Relaxed structures: P63/mmc Sr(10-11) on Im-3m Na(100)

4 cells of Sr(10-11) on 8 of Na(100), with [11-2-3] along [001]; the film is strained by +1.9% and +0.3% in the plane and −1.0% along its normal. The learned potential PET-MAD placed the film on the substrate, for up to three pairs of terminations. DFT then relaxed up to 6 Å on each side of the interface, with the rest of the substrate held and the rest of the film rigid, and the same atoms of each slab alone.

The interface (Na48Sr32), relaxed in r2SCAN+rVV10:
80
Lattice="-8.3667 0 0 -4.1834 -16.7335 0 0 0 38.4" pbc="T T F"
Na -10.454 -14.637 7.609
Na -6.27 -14.637 7.609
Na -10.454 -10.454 7.609
Na -6.27 -10.454 7.609
Na -6.27 -6.27 7.609
Na -2.087 -6.27 7.609
Na -6.27 -2.087 7.609
Na -2.087 -2.087 7.609
Na -12.549 -16.732 9.765
Na -8.365 -16.732 9.765
Na -8.365 -12.548 9.765
Na -4.182 -12.548 9.765
Na -8.365 -8.365 9.765
Na -4.182 -8.365 9.765
Na -8.365 -4.182 9.765
Na -4.182 -4.182 9.765
Na -10.457 -14.641 11.834
Na -6.273 -14.641 11.834
Na -10.457 -10.458 11.834
Na -6.273 -10.458 11.834
Na -6.273 -6.275 11.834
Na -2.09 -6.275 11.834
Na -6.273 -2.091 11.834
Na -2.09 -2.091 11.834
Na -4.269 -0.051 13.825
Na -4.26 -12.575 13.937
Na -4.191 -8.366 13.931
Na -4.207 -4.158 13.851
Na -8.255 -4.12 13.917
Na -0.02 -0.017 13.931
Na -8.364 -12.477 13.958
Na -8.296 -8.371 13.979
Na -1.992 -6.117 15.798
Na -6.596 -14.772 15.921
Na -2.207 -2.087 15.925
Na -10.492 -14.734 16.013
Na -10.552 -10.496 15.992
Na -6.027 -6.171 16.155
Na -6.17 -2.08 16.152
Na -6.201 -10.344 16.306
Na -4.556 -12.962 17.762
Na -0.267 -0.123 17.933
Na -8.253 -8.127 17.963
Na -3.507 -8.119 18.046
Na -8.361 -4.15 17.977
Na -8.78 -12.424 18.155
Na -8.462 -16.65 18.268
Na -3.813 -4.111 18.254
Sr -11.171 -14.859 20.645
Sr -4.265 -10.712 20.668
Sr -5.703 -6.567 20.69
Sr -6.346 -2.36 20.668
Sr -2.098 -1.638 21.045
Sr -6.984 -14.143 21.069
Sr -9.803 -5.899 21.056
Sr -8.454 -10.015 21.229
Sr -10.257 -12.627 23.932
Sr -3.086 -8.454 23.934
Sr -4.076 -4.273 23.898
Sr -4.943 -0.074 23.882
Sr -4.923 -15.815 24.345
Sr -8.22 -3.285 24.327
Sr -6.064 -11.622 24.413
Sr -7.238 -7.442 24.41
Sr -8.002 -14.358 27.14
Sr -9.048 -10.174 27.14
Sr -1.727 -5.991 27.14
Sr -2.773 -1.807 27.14
Sr -3.819 -13.202 27.653
Sr -4.865 -9.018 27.653
Sr -5.91 -4.835 27.653
Sr -6.956 -0.652 27.653
Sr -5.72 -15.98 30.358
Sr -6.766 -11.797 30.358
Sr -7.811 -7.614 30.358
Sr -8.857 -3.43 30.358
Sr -9.903 -14.819 30.82
Sr -10.949 -10.635 30.82
Sr -3.628 -6.452 30.82
Sr -4.674 -2.269 30.82

The strained slab of P63/mmc Sr(10-11) alone (Sr32), relaxed in r2SCAN+rVV10:
32
Lattice="-8.3667 0 0 -4.1834 -16.7335 0 0 0 24" pbc="T T F"
Sr -11.507 -15.286 6.941
Sr -4.191 -11.103 6.938
Sr -5.233 -6.92 6.938
Sr -6.28 -2.736 6.939
Sr -7.322 -14.148 7.395
Sr -8.37 -9.963 7.392
Sr -9.412 -5.778 7.393
Sr -2.093 -1.595 7.393
Sr -10.272 -12.725 10.112
Sr -2.946 -8.54 10.114
Sr -3.996 -4.359 10.113
Sr -5.039 -0.176 10.114
Sr -5.047 -15.762 10.617
Sr -6.094 -11.579 10.614
Sr -7.14 -7.395 10.616
Sr -8.186 -3.212 10.615
Sr -8.006 -14.348 13.381
Sr -9.052 -10.165 13.381
Sr -1.731 -5.981 13.381
Sr -2.777 -1.798 13.381
Sr -3.823 -13.192 13.894
Sr -4.869 -9.009 13.894
Sr -5.914 -4.825 13.894
Sr -6.96 -0.642 13.894
Sr -5.724 -15.971 16.599
Sr -6.77 -11.787 16.599
Sr -7.815 -7.604 16.599
Sr -8.861 -3.421 16.599
Sr -9.907 -14.809 17.061
Sr -10.953 -10.626 17.061
Sr -3.632 -6.443 17.061
Sr -4.678 -2.259 17.061
